Relaxed structures from a DFT study of interstitial H in amorphous In-Ga-Zn oxide (In:Ga:Zn = 1:3:6)

They can include metastable forms and reference structures, such as a clean host or a free molecule. Learned potentials proposed many of the starting structures, and made any amorphous part.

A periodic cell (Ga21HIn7O84Zn42, charge +1), relaxed in r2SCAN:
155
Lattice="12.4301 0 0 0 12.4301 0 0 0 12.4301" pbc="T T T"
Ga 8.204 9.494 0.088
O 0.694 4.293 0.3
Ga 3.652 8.751 0.334
Zn 5.657 11.432 0.262
Zn 6.282 6.843 0.412
Zn 3.424 1.529 0.57
O 7.559 11.069 0.882
Zn 5.24 4.078 0.969
O 3.514 5.102 0.961
O 5.056 9.763 1.007
Zn 11.421 3.459 1.05
Ga 8.865 12.331 1.09
Zn 11.294 8.595 1.327
O 4.635 0.227 1.409
O 9.363 8.922 1.357
O 11.552 6.546 1.506
Ga 1.964 4.204 1.607
Zn 9.615 5.919 1.654
O 0.684 9.902 1.689
O 2.774 8.116 1.798
O 10.654 12.172 1.831
O 9.761 3.908 2.018
O 2.852 2.651 2.147
O 5.762 6.296 2.144
Zn 6.138 0.945 2.43
O 8.1 1.007 2.375
O 5.98 2.966 2.43
O 1.695 0.214 2.499
Zn 8.014 3.105 2.543
Zn 0.033 11.574 2.558
O 0.073 3.016 2.7
In 3.63 6.426 2.755
Zn 5.213 9.402 2.856
Zn 3.501 12.057 2.915
O 1.669 5.421 2.982
Zn 0.185 6.848 3.11
Ga 1.875 9.292 3.081
O 8.519 6.603 3.214
Ga 1.263 1.781 3.351
O 11.192 8.398 3.404
In 9.095 8.741 3.44
Zn 9.69 0.134 3.6
Zn 10.907 3.57 3.613
Ga 6.524 7.107 3.582
O 3.469 10.26 3.622
O 7.02 8.963 3.771
In 4.372 2.82 3.903
O 4.643 7.803 4.001
O 4.865 0.678 4.082
O 1.546 7.806 4.197
O 0.674 10.476 4.213
O 10.003 1.909 4.393
O 8.051 3.618 4.423
O 4.102 4.862 4.373
O 0.021 0.727 4.547
O 9.717 10.864 4.548
H 9.183 2.455 4.564
O 2.316 2.599 4.709
Zn 2.141 4.564 4.676
O 10.759 4.85 5.039
In 8.65 5.511 5.054
Zn 3.911 9.187 5.236
In 11.385 9.478 5.171
O 6.739 6.536 5.335
Ga 0.961 11.827 5.424
O 7.418 0.475 5.605
O 9.412 8.243 5.678
Ga 5.593 0.476 5.807
Zn 11.164 1.356 5.835
Zn 7.348 2.517 5.782
Zn 5.007 5.759 5.903
Zn 7.272 8.5 5.942
Zn 1.489 7.061 5.994
O 5.372 2.357 6.132
O 1.105 5.148 6.134
Zn 8.616 11.449 6.104
O 2.228 0.265 6.372
Ga 11.909 4.43 6.391
O 5.385 8.949 6.532
Zn 2.04 2.174 6.6
O 12.205 8.019 6.575
O 12.293 10.904 6.699
O 2.691 9.626 6.776
O 12.245 2.628 6.897
O 3.343 6.466 6.873
O 10.095 0.293 7.119
O 8.727 5.854 7.12
O 7.831 10.051 7.204
O 8.412 2.85 7.302
In 10.382 7.158 7.267
O 5.067 11.948 7.289
Zn 0.919 9.36 7.545
Zn 3.133 11.433 7.476
O 3.122 3.428 7.615
O 5.677 4.898 7.58
Zn 4.014 8.148 7.625
Ga 5.006 3.213 7.772
Zn 5.983 10.256 7.85
O 11.17 5.141 7.95
Ga 11.358 11.7 8.115
Ga 8.86 1.33 8.159
Ga 2.86 5.203 8.219
Zn 9.267 4.263 8.27
Zn 7.084 6.008 8.345
Ga 11.923 2.201 8.73
O 1.357 6.218 8.773
O 7.639 0.291 8.931
O 10.493 10.372 8.902
O 0.067 0.477 8.953
O 6.868 7.831 8.997
In 8.582 9.292 9.004
O 10.136 2.327 9.228
Zn 5.258 0.097 9.273
O 5.216 2.188 9.338
O 10.025 7.771 9.262
Ga 12.379 5.207 9.397
O 3.501 8.258 9.413
O 0.776 9.088 9.405
O 3.195 11.91 9.378
O 0.518 3.453 9.564
O 8.315 5.164 9.717
O 5.524 10.129 9.794
O 3.53 4.83 9.921
Ga 1.819 7.676 9.935
Zn 3.514 10.129 10.037
Zn 11.366 9.126 10.107
Zn 1.614 0.131 10.335
Zn 3.578 3.004 10.451
Ga 5.865 8.393 10.463
Zn 9.69 6.42 10.649
Zn 8.009 11.959 10.632
O 11.512 5.826 10.813
O 8.615 10.169 10.854
O 6.114 0.163 11.144
Ga 6.177 2.016 11.05
Zn 9.642 2.196 11.146
O 2.313 1.744 11.311
O 7.805 2.815 11.39
Zn 0.744 2.861 11.422
Ga 7.719 4.688 11.409
Zn 3.548 5.887 11.545
O 1.853 6.96 11.593
O 4.644 7.571 11.702
O 0.444 11.762 11.675
O 9.398 0.353 11.823
O 7.149 8.183 11.839
O 2.628 9.895 11.759
O 11.901 8.914 11.918
O 11.398 2.199 12.008
O 4.787 2.65 12.048
O 6.067 5.114 11.964
Zn 11.383 0.252 12.339
O 8.906 5.777 12.302
Zn 0.204 6.285 12.334
Ga 0.864 10.073 12.258

A periodic cell (Ga21HIn7O84Zn42, charge +1), relaxed in HSE06:
155
Lattice="12.4301 0 0 0 12.4301 0 0 0 12.4301" pbc="T T T"
Ga 8.199 9.498 0.092
O 0.703 4.281 0.314
Ga 3.664 8.754 0.334
Zn 5.658 11.439 0.272
Zn 6.272 6.832 0.402
Zn 3.436 1.532 0.567
Zn 5.245 4.063 0.95
O 7.563 11.079 0.869
O 3.533 5.108 0.952
O 5.06 9.763 1.009
Zn 11.443 3.424 1.076
Ga 8.87 12.331 1.089
Zn 11.273 8.596 1.318
O 4.638 0.228 1.421
O 9.347 8.933 1.37
O 11.553 6.558 1.501
Ga 1.992 4.214 1.596
Zn 9.62 5.902 1.645
O 0.705 9.904 1.698
O 2.802 8.119 1.803
O 10.653 12.163 1.832
O 9.764 3.899 2.015
O 2.861 2.66 2.139
O 5.761 6.324 2.147
Zn 6.138 0.948 2.448
O 8.102 0.997 2.373
O 5.978 2.965 2.431
O 1.694 0.227 2.524
Zn 8.019 3.089 2.555
Zn 0.048 11.566 2.565
O 0.068 3.02 2.733
In 3.647 6.428 2.747
Zn 5.201 9.386 2.854
Zn 3.501 12.066 2.929
O 1.694 5.432 2.963
Zn 0.192 6.857 3.096
Ga 1.886 9.292 3.082
O 8.521 6.589 3.221
Ga 1.25 1.783 3.372
O 11.182 8.412 3.402
In 9.096 8.71 3.444
Zn 9.697 0.127 3.596
Zn 10.882 3.566 3.622
Ga 6.526 7.106 3.59
O 3.471 10.261 3.626
O 7.031 8.951 3.778
In 4.364 2.823 3.877
O 4.64 7.8 4.006
O 4.86 0.7 4.098
O 1.537 7.814 4.187
O 0.668 10.479 4.225
O 9.995 1.901 4.401
O 8.054 3.607 4.43
O 4.109 4.852 4.36
O 0.018 0.734 4.566
H 9.181 2.446 4.571
O 9.728 10.873 4.567
O 2.325 2.6 4.701
Zn 2.146 4.564 4.655
O 10.738 4.845 5.046
In 8.636 5.495 5.052
Zn 3.911 9.188 5.24
In 11.375 9.486 5.162
O 6.738 6.526 5.331
Ga 0.943 11.827 5.434
O 7.405 0.466 5.606
O 9.416 8.258 5.676
Ga 5.589 0.489 5.821
Zn 11.155 1.368 5.846
Zn 7.357 2.503 5.796
Zn 5.004 5.747 5.9
Zn 7.266 8.508 5.936
Zn 1.472 7.059 5.981
O 1.083 5.154 6.088
Zn 8.614 11.452 6.111
O 5.385 2.359 6.151
O 2.212 0.264 6.374
Ga 11.901 4.437 6.384
O 5.38 8.946 6.541
Zn 2.048 2.176 6.59
O 12.189 8.026 6.559
O 12.281 10.904 6.706
O 2.684 9.62 6.779
O 12.237 2.643 6.9
O 3.339 6.456 6.869
O 10.101 0.3 7.134
O 8.729 5.867 7.104
In 10.374 7.167 7.25
O 7.833 10.051 7.217
O 8.456 2.849 7.285
O 5.061 11.949 7.29
Zn 0.903 9.358 7.538
Zn 3.13 11.434 7.464
O 3.123 3.433 7.616
O 5.671 4.899 7.59
Zn 3.998 8.142 7.624
Ga 5.002 3.216 7.775
Zn 5.984 10.258 7.848
O 11.172 5.157 7.938
Ga 11.356 11.704 8.122
Ga 8.881 1.345 8.173
Ga 2.877 5.207 8.225
Zn 9.27 4.278 8.253
Zn 7.086 6.015 8.346
Ga 11.925 2.204 8.726
O 1.362 6.202 8.764
O 10.485 10.397 8.928
O 7.659 0.332 8.953
O 0.062 0.483 8.954
O 6.887 7.837 9.011
In 8.593 9.296 9.002
O 10.15 2.334 9.236
O 10.026 7.78 9.236
Zn 5.197 0.09 9.293
O 5.209 2.186 9.334
Ga 12.38 5.205 9.38
O 3.474 8.243 9.405
O 0.764 9.069 9.395
O 3.18 11.886 9.377
O 0.505 3.455 9.568
O 8.318 5.162 9.708
O 5.507 10.116 9.788
O 3.534 4.83 9.922
Ga 1.802 7.663 9.927
Zn 3.501 10.102 10.038
Zn 11.368 9.129 10.105
Zn 1.612 0.137 10.341
Zn 3.591 3.003 10.452
Ga 5.89 8.404 10.471
Zn 9.697 6.412 10.626
Zn 8.005 11.956 10.633
O 11.523 5.842 10.789
O 8.584 10.157 10.847
Ga 6.189 2.007 11.027
O 6.1 0.16 11.134
Zn 9.649 2.183 11.145
O 2.314 1.752 11.31
O 7.807 2.813 11.371
Zn 0.738 2.863 11.422
Ga 7.735 4.682 11.4
Zn 3.543 5.906 11.536
O 1.841 6.952 11.582
O 4.648 7.583 11.688
O 0.456 11.764 11.692
O 9.399 0.347 11.827
O 2.626 9.885 11.766
O 7.145 8.188 11.858
O 11.891 8.948 11.925
O 11.401 2.19 12.021
O 4.805 2.636 12.036
O 6.092 5.105 11.968
Zn 11.381 0.243 12.339
O 8.922 5.764 12.287
Zn 0.199 6.26 12.328
Ga 0.87 10.076 12.27

A periodic cell (Ga21HIn7O84Zn42, charge -1), relaxed in r2SCAN:
155
Lattice="12.4301 0 0 0 12.4301 0 0 0 12.4301" pbc="T T T"
Ga 8.219 9.597 0.138
O 0.619 4.332 0.234
Zn 5.661 11.486 0.344
Zn 6.351 6.856 0.38
Ga 3.659 8.804 0.365
Zn 3.443 1.559 0.509
Zn 5.349 4.133 0.946
O 3.582 5.157 0.917
H 7.243 4.035 1
O 7.562 11.144 0.953
Zn 11.453 3.471 1.132
O 5.048 9.809 1.06
Ga 8.802 0.057 1.217
Zn 11.277 8.591 1.328
O 4.52 0.224 1.414
Ga 2.013 4.311 1.4
O 11.517 6.575 1.44
O 9.372 8.982 1.39
Zn 9.576 5.907 1.638
O 0.677 9.885 1.695
O 2.477 2.607 1.835
O 2.766 8.118 1.795
O 10.637 12.167 1.829
O 9.807 3.981 2.006
O 5.752 6.375 2.108
O 7.878 1.282 2.178
Zn 7.862 3.319 2.327
Zn 5.99 1.078 2.413
O 5.473 2.952 2.504
Zn 0.073 11.527 2.573
O 1.683 0.152 2.747
O 12.268 2.892 2.843
In 3.635 6.43 2.757
O 1.639 5.408 2.854
Zn 5.227 9.429 2.897
Zn 3.527 12.08 3.03
Ga 1.299 1.882 3.146
Zn 0.163 6.811 3.053
Ga 1.879 9.254 3.104
O 8.482 6.631 3.227
O 11.197 8.316 3.419
In 9.103 8.736 3.467
Ga 6.532 7.129 3.57
O 3.457 10.239 3.644
Zn 10.266 0.026 3.747
Zn 10.554 3.309 3.676
O 7.02 8.988 3.801
O 4.635 7.814 4.007
O 4.89 0.612 4.16
O 7.669 3.742 4.225
O 1.548 7.731 4.176
O 0.681 10.373 4.25
In 4.461 2.873 4.251
O 3.997 4.948 4.434
O 9.771 1.727 4.49
Zn 2.031 4.551 4.548
O 12.152 0.498 4.567
O 2.301 2.596 4.613
O 9.787 10.729 4.559
O 10.579 4.72 5.057
In 8.515 5.421 5.051
In 11.409 9.374 5.2
Zn 8.02 2.203 5.276
O 6.689 6.573 5.341
Zn 3.907 9.191 5.251
Ga 0.878 11.793 5.41
O 7.445 0.373 5.7
O 9.401 8.214 5.709
Ga 5.644 0.506 5.87
Zn 11.041 1.413 5.877
Zn 4.955 5.831 5.916
O 0.998 5.109 6.021
Zn 1.453 7.011 5.985
Zn 7.268 8.475 5.963
Zn 8.671 11.361 6.061
O 5.279 2.329 6.171
O 2.122 0.286 6.342
Ga 11.811 4.395 6.34
Zn 1.975 2.205 6.531
O 12.192 7.951 6.615
O 5.372 8.934 6.553
O 12.288 10.835 6.741
O 2.685 9.646 6.786
O 12.219 2.606 6.884
O 3.264 6.496 6.874
O 8.434 2.788 7.125
O 8.628 5.829 7.122
O 10.048 0.223 7.159
O 7.827 10.028 7.215
In 10.313 7.097 7.269
O 5.038 11.946 7.313
Zn 3.093 11.487 7.438
O 3.073 3.442 7.561
O 5.582 4.951 7.617
Zn 3.979 8.165 7.63
Zn 0.925 9.32 7.557
Ga 4.983 3.226 7.754
Zn 5.978 10.27 7.834
O 11.107 5.109 7.92
Ga 8.769 1.305 8.102
Ga 11.339 11.668 8.121
Zn 9.135 4.201 8.227
Ga 2.832 5.198 8.196
Zn 7.028 6.016 8.403
Ga 11.855 2.183 8.718
O 1.303 6.181 8.742
O 7.577 0.305 8.969
O 0.021 0.468 8.964
In 8.577 9.326 9.037
O 10.494 10.354 8.953
O 6.871 7.857 9.051
O 10.066 2.3 9.197
Zn 5.222 0.047 9.299
O 5.158 2.174 9.306
O 9.979 7.765 9.25
Ga 12.31 5.189 9.365
O 3.458 8.233 9.407
O 0.77 9.04 9.416
O 3.128 11.879 9.362
O 0.434 3.44 9.559
O 8.282 5.141 9.723
O 5.473 10.161 9.768
O 3.49 4.834 9.886
Ga 1.798 7.609 9.932
Zn 3.451 10.098 10.017
Zn 11.362 9.05 10.097
Zn 1.57 0.135 10.324
Zn 3.551 3.014 10.411
Ga 5.887 8.472 10.501
Zn 9.611 6.404 10.634
Zn 7.993 12.035 10.692
O 11.465 5.897 10.756
O 8.588 10.236 10.875
Ga 6.143 2.02 10.998
Zn 9.619 2.216 11.143
O 6.062 0.172 11.172
O 2.288 1.756 11.232
O 7.769 2.828 11.173
Zn 0.704 2.841 11.419
Ga 7.622 4.679 11.448
Zn 3.72 5.92 11.479
O 1.877 6.897 11.58
O 5.917 5.266 11.734
O 4.642 7.678 11.695
O 0.423 11.787 11.716
O 2.613 9.92 11.775
O 9.354 0.404 11.899
O 7.138 8.303 11.896
O 11.898 8.916 11.917
O 11.367 2.213 12.031
O 4.785 2.703 12.01
O 8.766 5.882 12.293
Zn 0.173 6.315 12.279
Ga 0.847 10.084 12.259
Zn 11.326 0.258 12.351

A periodic cell (Ga21HIn7O84Zn42, charge -1), relaxed in HSE06:
155
Lattice="12.4301 0 0 0 12.4301 0 0 0 12.4301" pbc="T T T"
Ga 8.207 9.596 0.143
O 0.622 4.331 0.239
Zn 5.657 11.49 0.349
Zn 6.334 6.841 0.373
Ga 3.664 8.804 0.363
Zn 3.46 1.56 0.496
Zn 5.355 4.116 0.936
O 3.598 5.164 0.91
O 7.56 11.152 0.935
H 7.244 4.063 1.023
Zn 11.474 3.445 1.15
O 5.047 9.806 1.058
Ga 8.799 0.059 1.204
Zn 11.257 8.598 1.325
O 4.522 0.224 1.421
Ga 2.03 4.328 1.382
O 11.52 6.59 1.437
O 9.354 8.993 1.402
Zn 9.581 5.895 1.63
O 0.695 9.908 1.715
O 2.465 2.614 1.793
O 2.785 8.121 1.801
O 10.62 12.165 1.831
O 9.823 3.976 2.009
O 5.75 6.406 2.115
O 7.876 1.275 2.169
Zn 7.882 3.307 2.33
Zn 5.986 1.084 2.428
O 5.447 2.945 2.51
Zn 0.087 11.537 2.619
O 1.692 0.168 2.794
O 1.664 5.414 2.838
In 3.649 6.434 2.752
O 12.282 2.882 2.867
Zn 5.214 9.41 2.892
Zn 0.17 6.819 3.04
Zn 3.537 12.084 3.046
Ga 1.338 1.907 3.126
Ga 1.887 9.254 3.108
O 8.485 6.63 3.234
O 11.185 8.33 3.417
In 9.101 8.728 3.472
Ga 6.54 7.131 3.576
O 3.462 10.237 3.649
Zn 10.233 0.012 3.745
Zn 10.559 3.306 3.68
O 7.026 8.981 3.807
O 4.632 7.809 4.016
O 4.896 0.621 4.178
O 7.669 3.741 4.231
O 1.542 7.729 4.165
In 4.489 2.887 4.268
O 0.69 10.353 4.278
O 4.011 4.95 4.428
O 9.773 1.726 4.489
Zn 2.05 4.556 4.533
O 12.109 0.434 4.572
O 2.333 2.604 4.599
O 9.771 10.714 4.566
In 8.51 5.417 5.044
O 10.565 4.713 5.061
In 11.4 9.372 5.194
Zn 8.036 2.205 5.287
O 6.695 6.573 5.339
Zn 3.908 9.194 5.257
Ga 0.86 11.778 5.427
O 7.442 0.372 5.7
O 9.411 8.221 5.714
Ga 5.651 0.514 5.881
Zn 11.038 1.392 5.875
Zn 4.954 5.843 5.912
O 0.982 5.105 5.982
Zn 1.439 7.001 5.972
Zn 7.26 8.482 5.959
Zn 8.664 11.358 6.071
O 5.285 2.335 6.176
O 2.094 0.286 6.348
Ga 11.806 4.393 6.328
Zn 1.982 2.209 6.512
O 12.182 7.949 6.601
O 5.365 8.932 6.566
O 2.677 9.648 6.792
O 12.268 10.824 6.756
O 12.207 2.607 6.874
O 3.259 6.495 6.87
O 8.449 2.786 7.13
O 8.636 5.834 7.105
O 10.047 0.222 7.172
O 7.827 10.023 7.23
In 10.312 7.1 7.258
O 5.036 11.951 7.314
Zn 3.09 11.495 7.43
O 3.076 3.449 7.555
O 5.577 4.956 7.618
Zn 3.956 8.168 7.632
Zn 0.911 9.313 7.553
Ga 4.982 3.236 7.753
Zn 5.975 10.271 7.838
O 11.114 5.118 7.904
Ga 8.784 1.314 8.114
Ga 11.331 11.666 8.133
Zn 9.144 4.21 8.209
Ga 2.846 5.202 8.196
Zn 7.035 6.021 8.399
Ga 11.856 2.181 8.706
O 1.31 6.167 8.736
O 7.586 0.342 8.987
O 0.015 0.469 8.96
In 8.587 9.322 9.036
O 10.481 10.379 8.992
O 6.89 7.859 9.066
O 10.078 2.303 9.198
O 9.984 7.771 9.228
Zn 5.171 0.049 9.313
O 5.159 2.181 9.298
Ga 12.314 5.185 9.346
O 3.434 8.225 9.405
O 0.755 9.018 9.408
O 3.12 11.863 9.362
O 0.419 3.438 9.556
O 8.286 5.135 9.71
O 5.461 10.146 9.768
O 3.494 4.835 9.881
Ga 1.784 7.599 9.928
Zn 3.444 10.08 10.028
Zn 11.365 9.057 10.105
Zn 1.567 0.142 10.326
Zn 3.566 3.014 10.408
Ga 5.908 8.477 10.51
Zn 9.621 6.391 10.61
O 11.478 5.911 10.729
Zn 7.981 12.022 10.689
O 8.546 10.216 10.869
Ga 6.157 2.015 10.977
Zn 9.625 2.203 11.138
O 6.046 0.174 11.161
O 2.289 1.767 11.221
O 7.773 2.832 11.181
Zn 0.697 2.845 11.416
Ga 7.631 4.681 11.435
Zn 3.715 5.932 11.47
O 1.868 6.89 11.572
O 5.934 5.261 11.724
O 4.642 7.687 11.682
O 0.432 11.796 11.73
O 2.606 9.911 11.784
O 9.352 0.397 11.89
O 7.131 8.299 11.917
O 11.893 8.952 11.932
O 11.369 2.206 12.043
O 4.803 2.694 11.995
O 8.787 5.863 12.276
Zn 0.164 6.3 12.271
Ga 0.85 10.099 12.284
Zn 11.322 0.253 12.364

A periodic cell (Ga21HIn7O84Zn42, charge -1), relaxed in r2SCAN:
155
Lattice="12.4301 0 0 0 12.4301 0 0 0 12.4301" pbc="T T T"
Ga 8.166 9.494 0.113
Zn 5.589 11.384 0.183
O 0.613 4.31 0.295
Ga 3.612 8.715 0.314
Zn 6.263 6.816 0.416
Zn 3.329 1.513 0.521
H 6.99 1.352 0.766
O 3.487 5.136 0.934
O 7.504 11.075 0.867
Zn 5.154 4.061 0.963
O 5.026 9.722 0.977
Zn 11.385 3.439 1.117
Ga 8.786 12.361 1.171
O 4.539 0.179 1.327
Zn 11.247 8.588 1.341
O 9.328 8.95 1.39
Ga 1.943 4.247 1.535
O 11.473 6.539 1.492
Zn 9.541 5.869 1.654
O 0.62 9.9 1.704
O 2.727 8.114 1.784
O 10.608 12.161 1.87
O 2.698 2.648 2.043
O 9.652 3.857 2.015
O 5.701 6.351 2.155
Zn 6.071 0.92 2.372
O 5.854 2.947 2.418
O 1.652 0.205 2.465
O 8.093 0.916 2.587
Zn 7.922 3.064 2.62
Zn 12.419 11.59 2.601
O 12.336 2.974 2.786
In 3.578 6.451 2.77
Zn 5.167 9.431 2.843
O 1.613 5.426 2.926
Zn 3.463 12.082 2.895
Zn 0.127 6.82 3.102
Ga 1.831 9.29 3.072
O 8.459 6.636 3.206
Ga 1.244 1.813 3.271
O 11.167 8.372 3.425
In 9.069 8.751 3.475
Ga 6.487 7.161 3.577
O 3.423 10.272 3.59
Zn 9.668 0.135 3.687
Zn 10.646 3.354 3.683
O 6.979 9.014 3.759
O 4.885 0.623 4.034
In 4.449 2.86 4.019
O 4.589 7.843 4.018
O 1.51 7.797 4.169
O 0.663 10.465 4.232
O 7.652 3.785 4.377
O 4.031 4.927 4.353
O 0.043 0.702 4.531
O 9.83 1.834 4.58
O 2.325 2.605 4.628
Zn 2.079 4.552 4.627
O 9.719 10.815 4.577
O 10.594 4.784 5.022
In 8.53 5.502 5.048
Zn 3.87 9.256 5.234
In 11.38 9.476 5.183
O 6.682 6.641 5.35
Zn 8.049 2.264 5.431
Ga 0.978 11.824 5.436
O 7.44 0.406 5.648
O 9.376 8.26 5.693
Ga 5.625 0.553 5.778
Zn 11.177 1.331 5.803
Zn 4.916 5.881 5.855
O 5.262 2.38 5.98
O 0.951 5.205 5.974
Zn 1.434 7.085 5.986
Zn 7.202 8.536 5.969
Zn 8.635 11.394 6.149
O 2.238 0.312 6.343
Ga 11.81 4.424 6.324
Zn 2.005 2.215 6.53
O 12.173 8.046 6.596
O 5.324 9.026 6.556
O 12.285 10.928 6.712
O 3.247 6.557 6.848
O 2.656 9.724 6.759
O 12.227 2.642 6.869
O 10.079 0.284 7.13
O 8.664 5.863 7.106
O 7.772 10.04 7.239
O 8.327 2.828 7.262
In 10.335 7.155 7.253
O 5.109 12.038 7.307
O 3.044 3.578 7.411
O 5.528 5.011 7.537
Zn 3.162 11.556 7.515
Ga 4.937 3.273 7.567
Zn 3.922 8.233 7.62
Zn 0.918 9.405 7.564
O 11.121 5.145 7.911
Zn 5.916 10.315 7.907
Ga 8.86 1.356 8.147
Ga 11.326 11.698 8.126
Zn 9.182 4.253 8.227
Ga 2.874 5.252 8.215
Zn 7.01 6.001 8.3
Ga 11.89 2.222 8.698
O 1.328 6.224 8.749
O 7.73 0.206 8.917
O 10.45 10.361 8.888
O 12.418 0.498 8.972
O 6.843 7.806 9.01
In 8.528 9.276 9.025
Zn 5.727 0.462 9.095
O 5.067 2.25 9.058
O 10.108 2.359 9.215
O 9.977 7.764 9.249
Ga 12.342 5.217 9.349
O 3.445 8.262 9.419
O 0.698 9.059 9.399
O 2.946 11.814 9.373
O 0.462 3.469 9.553
O 8.259 5.19 9.675
O 5.5 10.07 9.839
O 3.477 4.789 9.909
Ga 1.766 7.68 9.934
Zn 11.305 9.113 10.114
Zn 3.509 10.163 10.053
Zn 1.516 0.142 10.356
Zn 3.748 2.906 10.351
Ga 5.832 8.351 10.471
Zn 9.638 6.402 10.627
Zn 8.037 11.939 10.688
O 11.477 5.86 10.761
O 8.642 10.141 10.882
O 6.11 0.11 11.057
Zn 9.659 2.218 11.165
O 7.831 2.822 11.22
O 2.287 1.769 11.257
Zn 0.735 2.885 11.408
Ga 7.671 4.656 11.351
Zn 3.497 5.86 11.499
O 1.802 6.941 11.583
O 4.611 7.526 11.695
O 0.373 11.762 11.717
Ga 6.389 1.79 11.817
O 2.574 9.861 11.765
O 9.353 0.38 11.898
O 7.125 8.171 11.854
O 11.859 8.903 11.925
O 11.393 2.2 12.036
O 4.774 2.608 12.032
O 6.053 5.085 11.999
O 8.866 5.74 12.275
Zn 0.128 6.29 12.315
Ga 0.817 10.074 12.273
Zn 11.335 0.259 12.426

A periodic cell (Ga21HIn7O84Zn42, charge -1), relaxed in HSE06:
155
Lattice="12.4301 0 0 0 12.4301 0 0 0 12.4301" pbc="T T T"
Ga 8.165 9.495 0.118
Zn 5.597 11.396 0.201
O 0.611 4.309 0.297
Ga 3.623 8.721 0.317
Zn 6.251 6.805 0.406
Zn 3.33 1.514 0.516
H 7.009 1.371 0.772
O 3.496 5.141 0.929
O 7.515 11.081 0.857
Zn 5.148 4.049 0.96
O 5.029 9.726 0.981
Zn 11.4 3.417 1.134
Ga 8.789 12.365 1.167
O 4.543 0.185 1.338
Zn 11.231 8.594 1.335
O 9.315 8.957 1.403
Ga 1.951 4.26 1.522
O 11.476 6.554 1.488
Zn 9.547 5.86 1.647
O 0.633 9.9 1.713
O 2.753 8.118 1.792
O 10.607 12.155 1.869
O 2.663 2.648 2.013
O 9.657 3.856 2.014
O 5.699 6.379 2.158
Zn 6.064 0.929 2.388
O 5.842 2.95 2.435
O 1.658 0.207 2.487
O 8.094 0.912 2.581
Zn 7.929 3.051 2.624
Zn 0.002 11.586 2.611
O 12.336 2.977 2.808
In 3.593 6.452 2.764
Zn 5.153 9.411 2.842
O 1.634 5.439 2.91
Zn 3.47 12.086 2.909
Zn 0.133 6.829 3.091
Ga 1.839 9.291 3.074
O 8.459 6.627 3.214
Ga 1.254 1.822 3.263
O 11.156 8.381 3.425
In 9.069 8.731 3.481
Ga 6.495 7.159 3.582
O 3.425 10.271 3.596
Zn 9.671 0.125 3.68
Zn 10.635 3.354 3.687
O 6.988 9.002 3.767
In 4.476 2.869 4.048
O 4.587 7.837 4.026
O 4.886 0.633 4.053
O 1.499 7.805 4.163
O 0.659 10.464 4.244
O 4.039 4.924 4.346
O 7.665 3.773 4.378
O 0.047 0.705 4.538
O 9.835 1.821 4.575
O 2.35 2.606 4.612
Zn 2.083 4.549 4.602
O 9.725 10.813 4.588
O 10.576 4.774 5.032
In 8.52 5.491 5.046
Zn 3.867 9.254 5.24
In 11.377 9.476 5.173
O 6.683 6.632 5.346
Zn 8.069 2.256 5.439
Ga 0.966 11.824 5.44
O 7.437 0.401 5.649
O 9.38 8.266 5.692
Ga 5.631 0.558 5.789
Zn 11.177 1.331 5.804
O 0.935 5.2 5.932
Zn 4.91 5.887 5.854
O 5.267 2.383 5.994
Zn 1.419 7.076 5.974
Zn 7.193 8.54 5.959
Zn 8.634 11.39 6.152
O 2.228 0.309 6.34
Ga 11.805 4.427 6.319
Zn 2.013 2.215 6.51
O 12.16 8.049 6.583
O 5.317 9.016 6.565
O 12.275 10.929 6.715
O 3.237 6.552 6.848
O 2.653 9.716 6.764
O 12.217 2.651 6.87
O 10.082 0.288 7.138
O 8.665 5.87 7.094
In 10.327 7.161 7.239
O 7.774 10.034 7.247
O 8.343 2.822 7.265
O 5.113 12.039 7.309
O 3.042 3.579 7.411
O 5.524 5.016 7.538
Zn 3.161 11.563 7.511
Ga 4.933 3.284 7.572
Zn 3.901 8.23 7.623
Zn 0.906 9.406 7.556
O 11.121 5.157 7.898
Zn 5.916 10.307 7.904
Ga 11.323 11.7 8.129
Ga 8.872 1.357 8.154
Zn 9.179 4.262 8.214
Ga 2.879 5.252 8.216
Zn 7.011 6.01 8.303
Ga 11.886 2.222 8.691
O 1.329 6.207 8.745
O 7.74 0.219 8.926
O 10.443 10.382 8.91
O 12.408 0.502 8.97
O 6.86 7.812 9.028
In 8.537 9.278 9.021
Zn 5.747 0.478 9.094
O 5.064 2.254 9.052
O 10.112 2.354 9.218
O 9.975 7.773 9.224
Ga 12.336 5.216 9.336
O 3.425 8.248 9.419
O 0.686 9.037 9.386
O 2.913 11.78 9.364
O 0.439 3.471 9.556
O 8.257 5.184 9.671
O 5.485 10.062 9.833
O 3.481 4.792 9.905
Ga 1.753 7.668 9.927
Zn 11.308 9.117 10.111
Zn 3.494 10.143 10.055
Zn 1.514 0.144 10.355
Zn 3.753 2.907 10.352
Ga 5.85 8.365 10.481
Zn 9.637 6.398 10.605
O 11.478 5.876 10.738
Zn 8.037 11.932 10.693
O 8.618 10.127 10.875
O 6.119 0.118 11.062
O 2.285 1.775 11.249
Zn 9.665 2.207 11.162
O 7.84 2.825 11.233
Zn 0.728 2.886 11.406
Ga 7.684 4.654 11.352
Zn 3.491 5.876 11.491
O 1.79 6.932 11.573
O 4.613 7.537 11.686
O 0.385 11.765 11.733
Ga 6.397 1.792 11.819
O 2.571 9.851 11.775
O 9.356 0.375 11.898
O 7.116 8.18 11.874
O 11.851 8.932 11.931
O 11.394 2.194 12.048
O 4.781 2.601 12.031
O 6.074 5.071 12.013
O 8.874 5.742 12.264
Zn 0.117 6.275 12.305
Ga 0.821 10.078 12.285
Zn 11.335 0.254 12.427
